Relaxed point defects in Cu2ZnSiTeS3 (Cm)

Each is one defect in a periodic cell, named by the atoms that it adds and removes. Nearby atoms may have rearranged, and its site needn't be the most stable one. Unless it was free, the lattice is the bulk crystal's, which may come from another functional.

One S vacancy (Cu12S17Si6Te6Zn6, charge +2), loosely relaxed in r2SCAN:
47
Lattice="7.6408 -3.7823 -5.42 3.9445 -7.5645 5.4366 -3.9445 -7.5645 -5.4366" pbc="T T T"
S 3.818 -7.431 -6.97
Te 3.65 -11.252 -6.78
Cu 7.126 -17.413 -5.7
Cu 3.776 -13.428 -5.433
Cu 7.628 -13.007 -5.416
Cu -0.061 -9.709 -5.381
Cu 7.625 -9.62 -5.433
Cu 3.764 -9.07 -5.433
Cu 7.637 -5.405 -5.385
Cu 3.751 -5.855 -5.334
S 1.832 -13.358 -4.19
S 5.686 -13.074 -4.168
S -2.026 -9.721 -4.194
S 5.697 -9.556 -4.201
S 1.836 -9.295 -4.168
S 5.709 -5.509 -4.161
S 5.663 -17.106 -4.09
S 1.828 -5.764 -4.098
Zn 1.977 -11.355 -2.916
Si 5.622 -11.299 -2.917
Si 9.476 -7.682 -2.867
Si 1.766 -7.563 -2.876
Zn 5.838 -7.565 -2.903
Si 5.607 -3.771 -2.865
Zn 5.804 -15.044 -2.796
Zn 1.948 -3.71 -2.846
Zn -1.872 -8.111 -2.591
S 3.916 -11.256 -1.593
S 7.774 -7.553 -1.552
S 3.909 -3.762 -1.551
S 0.063 -7.536 -1.536
Te 7.598 -11.326 -1.366
Te 3.753 -7.528 -1.371
Te -0.188 -3.749 -1.407
Te 3.648 -15.122 -1.292
Te -0.104 -11.394 -1.339
Cu 4.312 -12.972 -0.274
Cu 3.842 -9.628 0.028
Cu 7.732 -9.183 0.034
Cu 3.853 -5.404 0.022
S 1.901 -9.604 1.196
S 5.788 -9.302 1.244
S 1.916 -5.602 1.234
Si 1.775 -11.423 2.44
Zn 1.997 -7.634 2.447
Si 5.702 -7.548 2.507
S 3.948 -7.678 3.78

One S vacancy (Cu12S17Si6Te6Zn6, charge -2), loosely relaxed in r2SCAN:
47
Lattice="7.6408 -3.7823 -5.42 3.9445 -7.5645 5.4366 -3.9445 -7.5645 -5.4366" pbc="T T T"
S 3.79 -7.438 -6.897
Te 3.711 -11.349 -6.826
Cu -0.121 -9.62 -5.476
Cu 7.593 -5.508 -5.464
Cu 3.821 -13.461 -5.411
Cu 3.728 -9.195 -5.422
Cu 3.62 -5.797 -5.318
Cu -0.733 -6.01 -4.68
S 1.832 -13.396 -4.244
S 5.745 -13.073 -4.188
S -2.059 -9.735 -4.24
S 5.708 -9.564 -4.23
S 1.791 -9.334 -4.194
S 1.598 -5.837 -4.17
S 5.647 -5.467 -4.189
S 5.918 -17.104 -4.124
Zn -2.011 -7.483 -3.324
Si 9.237 -15.14 -3.156
Zn 5.858 -7.538 -2.95
Zn 1.971 -11.363 -2.9
Si 5.621 -11.301 -2.922
Si 1.656 -7.59 -2.889
Zn 1.88 -3.762 -2.895
Si 5.653 -3.737 -2.866
Zn 5.842 -15.071 -2.791
S 3.939 -11.359 -1.63
S -0.047 -7.636 -1.619
S 7.804 -7.563 -1.594
S 3.89 -3.742 -1.616
Te 3.725 -7.554 -1.46
Te -0.308 -3.795 -1.537
Te 3.67 -15.017 -1.391
Te 7.622 -11.302 -1.406
Te -0.097 -11.529 -1.33
Cu 0.036 -9.29 -0.066
Cu -0.014 -5.901 -0.109
Cu 3.902 -9.691 -0.043
Cu 3.849 -5.441 -0.028
Cu 7.908 -9.195 0.054
Cu 0.81 -13.128 1.066
S 1.951 -9.456 1.166
S 5.865 -9.32 1.191
S 1.893 -5.582 1.184
Zn 2.113 -7.563 2.484
Si 5.668 -7.589 2.497
Si 1.882 -3.858 2.512
S 4.017 -7.578 3.805

One S vacancy (Cu12S17Si6Te6Zn6, charge +1, atomic moments summing to 0.8 μB), loosely relaxed in r2SCAN:
47
Lattice="7.6408 -3.7823 -5.42 3.9445 -7.5645 5.4366 -3.9445 -7.5645 -5.4366" pbc="T T T"
S 3.833 -7.46 -6.981
Te 3.653 -11.253 -6.796
Cu 7.136 -17.375 -5.688
Cu 3.78 -13.419 -5.425
Cu 7.634 -12.997 -5.397
Cu -0.063 -9.706 -5.379
Cu 7.629 -9.616 -5.425
Cu 3.77 -9.083 -5.419
Cu 3.763 -5.873 -5.359
Cu 7.63 -5.443 -5.397
S 1.83 -13.359 -4.19
S 5.686 -13.071 -4.16
S -2.031 -9.702 -4.198
S 5.696 -9.558 -4.196
S 1.837 -9.297 -4.171
S 5.702 -5.501 -4.167
S 5.654 -17.097 -4.088
S 1.848 -5.763 -4.104
Zn 1.98 -11.356 -2.917
Si 5.628 -11.298 -2.907
Si 9.472 -7.665 -2.87
Si 1.772 -7.559 -2.885
Zn 5.836 -7.554 -2.908
Si 5.603 -3.768 -2.873
Zn 5.823 -15.042 -2.77
Zn 1.936 -3.71 -2.825
Zn -1.854 -8.098 -2.591
S 3.917 -11.259 -1.593
S 7.772 -7.544 -1.556
S 0.078 -7.536 -1.537
S 3.915 -3.762 -1.549
Te -0.107 -11.371 -1.355
Te 7.6 -11.321 -1.366
Te 3.751 -7.536 -1.377
Te -0.215 -3.764 -1.431
Te 3.642 -15.115 -1.293
Cu 4.302 -12.97 -0.253
Cu 3.833 -9.637 0.043
Cu 7.722 -9.185 0.035
Cu 3.851 -5.414 0.029
S 1.896 -9.591 1.219
S 1.912 -5.588 1.241
S 5.779 -9.294 1.25
Si 1.755 -11.527 2.345
Zn 2.005 -7.636 2.46
Si 5.691 -7.545 2.517
S 3.953 -7.659 3.799

One S vacancy (Cu12S17Si6Te6Zn6, charge -1, atomic moments summing to 0.7 μB), loosely relaxed in r2SCAN:
47
Lattice="7.6408 -3.7823 -5.42 3.9445 -7.5645 5.4366 -3.9445 -7.5645 -5.4366" pbc="T T T"
S 3.818 -7.468 -6.964
Te 3.722 -11.348 -6.855
Cu -0.105 -9.646 -5.464
Cu 3.744 -9.194 -5.462
Cu 7.596 -5.48 -5.456
Cu 3.806 -13.466 -5.413
Cu 3.638 -5.819 -5.349
Cu -0.766 -5.883 -4.7
S 1.83 -13.387 -4.231
S 5.725 -13.07 -4.191
S -2.053 -9.704 -4.237
S 5.7 -9.563 -4.223
S 1.812 -9.337 -4.205
S 1.615 -5.836 -4.186
S 5.647 -5.472 -4.197
S 5.882 -17.088 -4.126
Zn -1.946 -7.489 -3.246
Zn 1.975 -11.356 -2.899
Si 5.609 -11.301 -2.918
Si 1.686 -7.593 -2.908
Zn 5.846 -7.539 -2.942
Zn 1.911 -3.759 -2.908
Si 5.65 -3.736 -2.88
Zn 5.811 -15.037 -2.793
S 3.933 -11.37 -1.615
S -0.034 -7.625 -1.639
S 7.793 -7.562 -1.592
S 3.906 -3.749 -1.612
Te -0.262 -3.796 -1.503
Te 7.614 -11.315 -1.409
Te 3.716 -7.56 -1.44
Te 3.645 -15.016 -1.334
Te -0.101 -11.517 -1.336
Cu 0.009 -9.288 -0.075
Cu -0.018 -5.911 -0.096
Cu 3.898 -9.697 -0.036
Cu 7.881 -9.202 0.033
Cu 3.848 -5.44 -0.02
Cu 0.763 -13.133 1.028
S 1.932 -9.542 1.159
S 5.861 -9.305 1.204
S 1.893 -5.576 1.195
Si 1.695 -11.413 2.309
Zn 2.086 -7.595 2.476
Si 5.657 -7.575 2.511
Si 1.87 -3.851 2.523
S 3.991 -7.571 3.808

One Te vacancy (Cu12S18Si6Te5Zn6, charge -2), loosely relaxed in r2SCAN:
47
Lattice="7.6408 -3.7823 -5.42 3.9445 -7.5645 5.4366 -3.9445 -7.5645 -5.4366" pbc="T T T"
S 3.853 -7.727 -7.011
Zn 3.575 -11.347 -6.694
Cu 3.758 -6.02 -5.497
Cu 7.643 -17.222 -5.412
Cu 3.906 -13.324 -5.368
Cu -0.08 -9.74 -5.417
Cu 3.898 -9.36 -5.364
S 5.654 -17.119 -4.28
S 5.663 -5.566 -4.28
S 1.899 -13.383 -4.244
S 5.824 -13.116 -4.164
S -2.021 -9.6 -4.21
S 5.827 -9.582 -4.171
S 1.896 -9.314 -4.242
S 1.85 -5.824 -4.212
S -2.042 -5.532 -4.195
Zn 2.029 -11.337 -2.986
Zn 5.858 -15.197 -2.933
Si 5.684 -11.345 -2.915
Si 1.71 -7.568 -2.889
Zn 5.892 -7.498 -2.944
Zn 2.022 -3.804 -2.907
Si 5.776 -3.778 -2.949
S 0.013 -7.565 -1.671
S 3.963 -11.353 -1.617
S 7.821 -7.401 -1.581
S 3.972 -3.777 -1.637
Te -0.086 -11.349 -1.455
Te 3.758 -15.134 -1.384
Te 7.634 -11.353 -1.358
Te 3.769 -7.57 -1.44
Te -0.116 -3.797 -1.435
Cu 0.086 -9.18 -0.077
Cu 7.696 -9.117 -0.078
Cu 0.109 -5.965 -0.058
Cu 3.836 -12.994 0.042
Cu 3.87 -9.678 -0.006
Cu 3.893 -5.426 -0.036
Cu 0.012 -1.694 0.014
S 5.798 -9.309 1.228
S 1.964 -5.564 1.249
S 1.937 -9.568 1.256
Si 1.879 -3.723 2.444
Si 1.857 -11.404 2.457
Zn 2.108 -7.565 2.519
Si 5.733 -7.561 2.52
S 4.043 -7.567 3.858

One Te vacancy (Cu12S18Si6Te5Zn6, charge -1, atomic moments summing to 0.6 μB), relaxed in r2SCAN:
47
Lattice="7.6408 -3.7823 -5.42 3.9445 -7.5645 5.4366 -3.9445 -7.5645 -5.4366" pbc="T T T"
S 3.852 -7.682 -7.03
Zn 3.552 -11.336 -6.709
Cu 3.785 -5.982 -5.486
Cu 3.884 -13.441 -5.382
Cu -0.086 -9.726 -5.408
Cu 3.881 -9.246 -5.365
S 5.694 -17.156 -4.232
S 1.891 -13.353 -4.244
S 5.792 -13.096 -4.207
S -2.016 -9.588 -4.194
S 5.803 -9.608 -4.219
S 1.889 -9.344 -4.241
S 1.868 -5.832 -4.219
S -2.032 -5.542 -4.173
S 5.712 -5.522 -4.243
Zn 5.873 -7.521 -2.962
Zn 5.847 -15.174 -2.93
Zn 1.997 -11.335 -2.924
Si 5.662 -11.347 -2.914
Si 1.728 -7.572 -2.895
Zn 1.985 -3.806 -2.927
Si 5.691 -3.778 -2.9
S 0.027 -7.579 -1.686
S 3.958 -11.358 -1.603
S 7.812 -7.438 -1.615
S 3.934 -3.776 -1.619
Te 3.768 -15.125 -1.387
Te -0.107 -11.365 -1.416
Te 7.636 -11.345 -1.38
Te 3.781 -7.583 -1.443
Te -0.115 -3.787 -1.413
Cu 0.091 -9.177 -0.077
Cu 7.727 -9.132 -0.068
Cu 0.114 -5.978 -0.073
Cu 0.032 -13.468 0.018
Cu 3.88 -9.685 0.004
Cu 3.885 -5.442 -0.041
Cu 0.043 -1.673 0
Cu 3.841 -12.996 0.059
S 1.94 -9.567 1.246
S 5.817 -9.305 1.221
S 1.96 -5.566 1.236
Si 1.876 -11.394 2.45
Si 1.897 -3.731 2.431
Zn 2.121 -7.563 2.507
Si 5.752 -7.557 2.511
S 4.059 -7.559 3.834

One Si vacancy (Cu12S18Si5Te6Zn6, charge -4), loosely relaxed in r2SCAN:
47
Lattice="7.6408 -3.7823 -5.42 3.9445 -7.5645 5.4366 -3.9445 -7.5645 -5.4366" pbc="T T T"
S 3.836 -7.571 -6.953
Te 3.664 -11.37 -6.883
Cu 7.638 -17.258 -5.383
Cu 3.76 -13.447 -5.405
Cu 7.553 -13 -5.366
Cu -0.047 -9.8 -5.39
Cu 7.566 -9.71 -5.359
Cu 3.701 -9.296 -5.378
Cu 3.723 -5.861 -5.381
Cu 7.63 -5.44 -5.393
S 5.682 -17.144 -4.152
S 1.82 -13.385 -4.18
S -2.021 -9.606 -4.175
S 1.795 -9.418 -4.227
S 1.809 -5.703 -4.242
S -2.03 -5.539 -4.152
S 5.688 -5.531 -4.182
S 5.643 -13.136 -4.103
S 5.647 -9.577 -4.13
Zn 1.998 -11.261 -3.041
Zn 1.975 -3.863 -3.047
Si 9.474 -15.128 -2.866
Si 5.577 -11.323 -2.883
Si 5.587 -3.808 -2.893
Zn 5.807 -15.139 -2.789
Zn -1.697 -7.6 -2.742
Zn 5.696 -7.57 -2.657
S 3.891 -11.327 -1.581
Te 3.491 -7.552 -1.551
S 7.8 -7.561 -1.555
S 3.885 -3.797 -1.619
Te -0.102 -11.364 -1.384
Te 7.636 -11.341 -1.443
S 0.068 -7.571 -1.426
Te -0.116 -3.781 -1.389
Te 3.679 -15.144 -1.298
Cu 3.864 -9.518 -0.058
Cu 3.872 -5.58 -0.067
Cu 7.709 -9.244 0.021
Cu 3.882 -12.929 0.055
S 1.901 -9.619 1.232
S 5.769 -9.295 1.249
S 1.921 -5.493 1.215
Zn 2.072 -7.545 2.42
Si 5.727 -7.558 2.522
Si 1.867 -3.781 2.54
S 3.996 -7.564 3.827

One Si vacancy (Cu12S18Si5Te6Zn6, charge -3, atomic moments summing to 0.8 μB), loosely relaxed in r2SCAN:
47
Lattice="7.6408 -3.7823 -5.42 3.9445 -7.5645 5.4366 -3.9445 -7.5645 -5.4366" pbc="T T T"
S 3.843 -7.571 -6.957
Te 3.668 -11.373 -6.869
Cu 7.629 -17.252 -5.381
Cu 3.756 -13.453 -5.392
Cu 7.537 -12.953 -5.378
Cu -0.027 -9.797 -5.407
Cu 7.562 -9.756 -5.385
Cu 3.708 -9.297 -5.392
Cu 3.724 -5.864 -5.389
Cu 7.628 -5.457 -5.399
S 1.813 -13.389 -4.168
S -2.016 -9.604 -4.176
S 1.811 -9.427 -4.235
S 1.815 -5.703 -4.246
S -2.026 -5.531 -4.166
S 5.691 -5.53 -4.176
S 5.677 -17.144 -4.139
S 5.641 -13.129 -4.093
S 5.656 -9.586 -4.133
Zn 1.977 -11.269 -3.025
Zn 1.957 -3.862 -3.04
Si 9.475 -15.13 -2.873
Si 5.584 -11.323 -2.869
Si 5.594 -3.808 -2.886
Zn 5.812 -15.138 -2.788
Zn -1.716 -7.578 -2.772
Zn 5.73 -7.572 -2.688
S 3.881 -11.309 -1.572
Te 3.512 -7.551 -1.574
S 3.877 -3.813 -1.602
S 0.084 -7.577 -1.484
S 7.802 -7.558 -1.55
Te -0.113 -11.344 -1.364
Te 7.627 -11.338 -1.417
Te -0.122 -3.804 -1.379
Te 3.684 -15.142 -1.295
Cu 3.867 -9.511 -0.064
Cu 3.878 -5.58 -0.067
Cu 3.9 -12.928 0.033
Cu 7.705 -9.235 0.03
S 1.901 -9.611 1.234
S 1.927 -5.502 1.221
S 5.761 -9.294 1.257
Zn 2.06 -7.55 2.442
Si 5.709 -7.564 2.539
Si 1.861 -3.777 2.538
S 3.981 -7.566 3.85

One interstitial S atom (Cu12S19Si6Te6Zn6, charge -2), relaxed in r2SCAN:
49
Lattice="7.6408 -3.7823 -5.42 3.9445 -7.5645 5.4366 -3.9445 -7.5645 -5.4366" pbc="T T T"
S 3.765 -7.58 -7.026
Te 3.716 -11.513 -6.879
Cu 0.066 -9.621 -5.555
Cu 3.714 -9.336 -5.555
Cu 3.716 -5.835 -5.539
Cu 7.547 -12.82 -5.358
Cu 7.603 -9.897 -5.329
Cu 3.604 -13.047 -4.874
S -1.934 -9.552 -4.467
S 5.668 -5.483 -4.341
S 5.733 -17.211 -4.158
S 5.592 -9.682 -4.249
S 1.876 -9.308 -4.176
S 1.849 -5.843 -4.179
S 5.681 -12.999 -4.058
S 1.596 -12.875 -3.805
Zn 5.788 -7.566 -3.199
Zn -1.871 -7.632 -3.043
Zn 5.788 -15.131 -2.931
Si 9.423 -15.146 -2.9
Si 1.851 -7.576 -2.899
Si 5.659 -3.84 -2.936
Si 5.564 -11.277 -2.796
Zn 1.863 -11.027 -2.561
Zn 1.93 -4.083 -2.642
S 7.779 -7.592 -2.186
S 0.074 -7.567 -1.683
S 4.001 -3.814 -1.572
Te 3.716 -15.073 -1.457
S 3.902 -11.302 -1.438
Te 7.601 -11.199 -1.363
Te 3.879 -7.602 -1.393
Te -0.414 -11.205 -1.333
Te -0.302 -3.924 -1.263
Cu -0.04 -13.444 -0.156
Cu 0.01 -1.624 -0.174
Cu 4.014 -5.441 -0.013
Cu 3.829 -13.045 0.071
Cu 3.811 -9.69 0.167
S 6.801 -7.555 0.324
Cu 7.523 -9.63 0.603
S 1.997 -5.606 1.022
S 1.839 -13.092 1.201
S 1.807 -9.586 1.269
S 5.49 -9.761 1.657
Si 5.806 -7.523 2.229
Si 1.857 -3.775 2.188
Zn 2.07 -7.491 2.519
S 4.042 -7.53 3.722

One interstitial S atom (Cu12S19Si6Te6Zn6, charge -1, atomic moments summing to 0.8 μB), loosely relaxed in r2SCAN:
49
Lattice="7.6408 -3.7823 -5.42 3.9445 -7.5645 5.4366 -3.9445 -7.5645 -5.4366" pbc="T T T"
S 3.78 -7.575 -7.022
Te 3.72 -11.486 -6.881
Cu 0.049 -9.629 -5.534
Cu 3.736 -9.321 -5.549
Cu 3.735 -5.841 -5.53
Cu 7.537 -12.851 -5.389
Cu 7.602 -9.869 -5.363
Cu 3.572 -13.05 -4.893
S -1.95 -9.559 -4.452
S 5.676 -5.496 -4.319
S 5.724 -17.208 -4.159
S 5.616 -9.666 -4.25
S 1.881 -9.298 -4.196
S 1.854 -5.844 -4.195
S 5.682 -13.012 -4.075
S 1.582 -12.898 -3.838
Zn 5.826 -7.569 -3.153
Zn -1.859 -7.63 -3.049
Zn 5.795 -15.135 -2.914
Si 9.426 -15.14 -2.912
Si 1.839 -7.573 -2.909
Si 5.658 -3.844 -2.93
Si 5.577 -11.277 -2.814
Zn 1.958 -4.088 -2.676
Zn 1.91 -11.018 -2.613
S 7.807 -7.571 -2.099
S 0.069 -7.568 -1.685
S 3.997 -3.805 -1.573
S 3.914 -11.309 -1.459
Te 3.719 -15.072 -1.433
Te -0.353 -11.226 -1.365
Te 7.612 -11.222 -1.389
Te 3.861 -7.602 -1.407
Te -0.272 -3.904 -1.304
Cu -0.002 -1.64 -0.155
Cu -0.042 -13.435 -0.131
Cu 3.972 -5.444 -0.024
Cu 3.829 -13.03 0.076
Cu 3.793 -9.691 0.139
S 6.756 -7.562 0.438
Cu 7.486 -9.64 0.575
S 1.973 -5.595 1.038
S 1.841 -13.093 1.202
S 1.8 -9.584 1.251
S 5.479 -9.746 1.625
Si 1.859 -3.772 2.215
Si 5.762 -7.523 2.329
Zn 2.077 -7.503 2.484
S 4.017 -7.532 3.751

One interstitial Te atom (Cu12S18Si6Te7Zn6, charge -2), loosely relaxed in r2SCAN:
49
Lattice="7.6408 -3.7823 -5.42 3.9445 -7.5645 5.4366 -3.9445 -7.5645 -5.4366" pbc="T T T"
S 3.756 -7.601 -7.031
Te 3.724 -11.497 -6.908
Cu 0.023 -9.649 -5.561
Cu 3.669 -9.344 -5.532
Cu 3.696 -5.894 -5.516
Cu 7.591 -12.776 -5.335
Cu 7.65 -9.914 -5.288
Cu 3.681 -12.861 -4.809
S -1.961 -9.516 -4.454
S 5.656 -5.446 -4.358
S 5.567 -9.723 -4.287
S 1.822 -9.307 -4.182
S 1.82 -5.852 -4.183
S 5.759 -17.209 -4.128
S 5.741 -12.984 -4.017
S 1.709 -12.793 -3.715
Zn 5.595 -7.533 -3.321
Zn -1.878 -7.571 -3.058
Zn 5.773 -15.124 -2.929
Si 9.423 -15.136 -2.889
Si 1.787 -7.58 -2.909
Si 5.639 -3.831 -2.922
Si 5.558 -11.259 -2.776
Zn 1.921 -4.156 -2.604
Zn 1.833 -10.938 -2.497
S 7.687 -7.865 -2.502
S 0.023 -7.551 -1.682
S 4.006 -3.858 -1.54
Te 3.721 -15.08 -1.43
S 3.909 -11.262 -1.408
Te 7.619 -11.265 -1.365
Te 3.833 -7.601 -1.422
Te -0.497 -11.179 -1.307
Te -0.321 -3.927 -1.235
Cu 0.002 -1.629 -0.172
Cu -0.039 -13.412 -0.148
Cu 3.826 -13.025 0.047
Te 6.847 -7.54 0.015
Cu 4.161 -5.432 0.06
Cu 3.891 -9.691 0.236
Cu 7.559 -9.81 0.664
S 2.1 -5.614 0.99
S 1.841 -13.059 1.181
S 1.847 -9.579 1.269
S 5.565 -9.815 1.733
Si 1.886 -3.765 2.146
Si 5.762 -7.507 2.307
Zn 2.07 -7.475 2.504
S 4.028 -7.514 3.753

One interstitial Te atom (Cu12S18Si6Te7Zn6, charge -1, atomic moments summing to 0.7 μB), loosely relaxed in r2SCAN:
49
Lattice="7.6408 -3.7823 -5.42 3.9445 -7.5645 5.4366 -3.9445 -7.5645 -5.4366" pbc="T T T"
S 3.772 -7.597 -7.009
Te 3.744 -11.538 -6.919
Cu 0.038 -9.649 -5.566
Cu 3.706 -9.381 -5.562
Cu 3.7 -5.848 -5.548
Cu 7.568 -12.799 -5.374
Cu 7.639 -9.888 -5.342
Cu 3.634 -12.81 -4.752
S -1.949 -9.54 -4.476
S 5.654 -5.471 -4.357
S 5.601 -9.7 -4.291
S 1.849 -9.306 -4.212
S 1.825 -5.843 -4.21
S 5.754 -17.224 -4.107
S 5.739 -12.985 -4.023
S 1.642 -12.819 -3.734
Zn 5.656 -7.556 -3.289
Zn -1.85 -7.602 -3.08
Zn 5.784 -15.125 -2.901
Si 9.422 -15.141 -2.897
Si 1.798 -7.576 -2.943
Si 5.659 -3.869 -2.912
Si 5.573 -11.245 -2.785
Zn 1.958 -4.156 -2.638
Zn 1.876 -10.928 -2.541
S 7.724 -7.698 -2.38
S 0.043 -7.559 -1.705
S 4.015 -3.853 -1.545
Te 3.72 -15.063 -1.407
S 3.915 -11.265 -1.427
Te 7.629 -11.225 -1.388
Te 3.811 -7.613 -1.445
Te -0.434 -11.191 -1.332
Te -0.287 -3.916 -1.281
Cu -0.006 -1.652 -0.154
Cu -0.054 -13.404 -0.125
Cu 4.1 -5.471 0.019
Cu 3.811 -13.004 0.063
Cu 3.849 -9.697 0.215
Te 6.797 -7.549 0.16
Cu 7.53 -9.859 0.708
S 2.049 -5.615 0.998
S 1.829 -13.073 1.188
S 1.818 -9.581 1.263
S 5.528 -9.792 1.716
Si 1.893 -3.77 2.154
Si 5.732 -7.495 2.406
Zn 2.076 -7.49 2.47
S 3.999 -7.519 3.782

One interstitial Zn atom (Cu12S18Si6Te6Zn7, charge +2), loosely relaxed in r2SCAN:
49
Lattice="7.6408 -3.7823 -5.42 3.9445 -7.5645 5.4366 -3.9445 -7.5645 -5.4366" pbc="T T T"
S 3.713 -7.517 -6.933
Te 3.551 -11.171 -6.739
Cu 3.691 -13.394 -5.41
Cu 7.618 -9.657 -5.387
Cu 7.555 -17.212 -5.32
Cu 7.554 -12.987 -5.349
Cu -0.171 -9.567 -5.334
Cu 3.615 -5.896 -5.34
Cu 7.53 -5.372 -5.264
Cu 3.715 -9.022 -5.245
S 5.601 -13.108 -4.163
S 5.642 -9.702 -4.209
S 5.521 -5.315 -4.158
S 5.597 -16.998 -4.137
S 1.784 -13.327 -4.119
S -2.11 -9.538 -4.114
S 1.75 -9.243 -4.125
S 1.718 -5.731 -4.095
S -2.123 -5.472 -4.112
Zn -1.943 -7.474 -2.851
Si 1.625 -7.495 -2.86
Si 5.503 -3.598 -2.867
Zn 5.727 -15.051 -2.822
Si 9.37 -15.083 -2.798
Si 5.534 -11.402 -2.848
Zn 1.935 -11.26 -2.846
Zn 1.801 -3.718 -2.806
Zn 5.756 -8.028 -2.717
Cu 6.798 -5.846 -2.422
S 3.848 -11.305 -1.528
S 7.791 -7.625 -1.498
S -0.03 -7.539 -1.51
S 3.799 -3.644 -1.504
Te 3.638 -15.03 -1.295
Te -0.14 -11.32 -1.331
Te 7.499 -11.326 -1.315
Te 3.632 -7.607 -1.337
Te -0.266 -3.717 -1.263
Zn 3.815 -5.43 0.002
Cu 3.75 -12.902 0.118
Cu 3.75 -9.721 0.144
Cu 7.578 -9.26 0.172
S 1.807 -9.565 1.32
S 5.651 -9.27 1.339
S 1.855 -5.519 1.301
Zn 1.985 -7.596 2.626
Si 5.608 -7.535 2.64
Si 1.869 -3.742 2.571
S 3.908 -7.511 3.941

One interstitial Si atom (Cu12S18Si7Te6Zn6, charge +4), loosely relaxed in r2SCAN:
49
Lattice="7.6408 -3.7823 -5.42 3.9445 -7.5645 5.4366 -3.9445 -7.5645 -5.4366" pbc="T T T"
S 3.814 -7.482 -7.021
Te 3.674 -11.361 -6.836
Cu 3.57 -9.163 -5.57
Cu 7.564 -9.72 -5.475
Cu 7.649 -17.235 -5.392
Cu -0.042 -9.69 -5.423
Cu 7.629 -5.434 -5.433
Cu 3.687 -13.234 -5.172
Cu 3.803 -6.102 -5.242
S -2.01 -9.495 -4.286
S 5.713 -17.069 -4.223
S 5.718 -13.224 -4.248
S 1.841 -9.317 -4.176
S 1.836 -5.782 -4.182
S -2.037 -5.581 -4.211
S 5.698 -5.359 -4.229
S 1.745 -13.38 -4.142
S 5.713 -9.73 -4.053
Si -1.952 -11.143 -2.989
Si 7.585 -9.45 -2.982
Zn 5.805 -15.157 -2.879
Si 9.471 -15.226 -2.892
Si 5.513 -11.613 -2.884
Zn 1.96 -11.33 -2.924
Zn -1.861 -7.537 -2.943
Si 1.737 -7.545 -2.928
Zn 1.951 -3.787 -2.882
Si 5.602 -3.634 -2.908
Zn 5.615 -6.788 -2.496
S 7.721 -7.641 -1.761
S 3.876 -11.422 -1.575
S 0.041 -7.585 -1.607
S 3.91 -3.728 -1.593
Te 3.745 -15.131 -1.366
Te 7.621 -11.398 -1.403
Te -0.125 -11.343 -1.385
Te -0.156 -3.786 -1.361
Te 3.624 -7.694 -1.29
Cu 4.094 -5.484 -0.241
Cu 3.858 -13.018 0.046
Cu 0.02 -9.212 -0.024
Cu 3.908 -9.857 0.073
Cu 7.701 -9.19 0.148
S 1.908 -9.74 1.18
S 5.762 -9.336 1.262
S 1.832 -5.513 1.348
Si 5.728 -7.589 2.555
Zn 2.26 -8.138 2.714
S 4.049 -7.538 3.906

One interstitial Si atom (Cu12S18Si7Te6Zn6, charge +2), loosely relaxed in r2SCAN:
49
Lattice="7.6408 -3.7823 -5.42 3.9445 -7.5645 5.4366 -3.9445 -7.5645 -5.4366" pbc="T T T"
S 3.738 -7.488 -7.22
Te 3.606 -11.261 -6.759
Cu 3.288 -8.986 -5.602
Cu 3.749 -13.507 -5.475
Cu 7.628 -13.087 -5.407
Cu -0.172 -9.706 -5.397
Cu 7.61 -5.421 -5.393
Cu 3.803 -6.146 -5.198
S 5.669 -17.048 -4.265
S 1.835 -13.454 -4.193
S 5.662 -13.152 -4.249
S 5.813 -9.912 -4.163
S -2.092 -9.619 -4.17
S -2.043 -5.605 -4.211
S 1.696 -9.354 -4.107
S 1.798 -5.818 -4.123
S 5.732 -5.295 -4.086
Si 4.696 -8.07 -3.981
Zn 5.713 -15.104 -3.017
Zn 1.972 -11.467 -2.875
Zn -1.93 -7.594 -2.913
Si 1.609 -7.553 -2.872
Si 5.574 -3.525 -2.888
Si 5.643 -11.567 -2.785
Zn 1.883 -3.782 -2.815
Zn 6.055 -6.27 -1.999
S 3.903 -11.442 -1.554
S 7.806 -7.701 -1.564
S 3.876 -3.777 -1.555
Te 3.769 -7.791 -1.497
S -0.017 -7.605 -1.529
Te 3.712 -15.171 -1.379
Te -0.134 -11.4 -1.411
Te 7.62 -11.511 -1.287
Te -0.245 -3.798 -1.33
Cu 3.968 -5.562 -0.13
Cu 0.001 -13.518 -0.008
Cu 7.644 -9.334 0.02
Cu 0.076 -5.93 0.013
Cu 3.851 -13.073 0.053
Cu 3.888 -9.84 0.082
S 1.92 -9.631 1.191
S 1.985 -5.598 1.194
S 5.759 -9.384 1.275
Si 1.812 -11.394 2.457
Zn 2.021 -7.621 2.516
Si 1.856 -3.835 2.495
Si 5.671 -7.633 2.556
S 3.962 -7.599 3.841
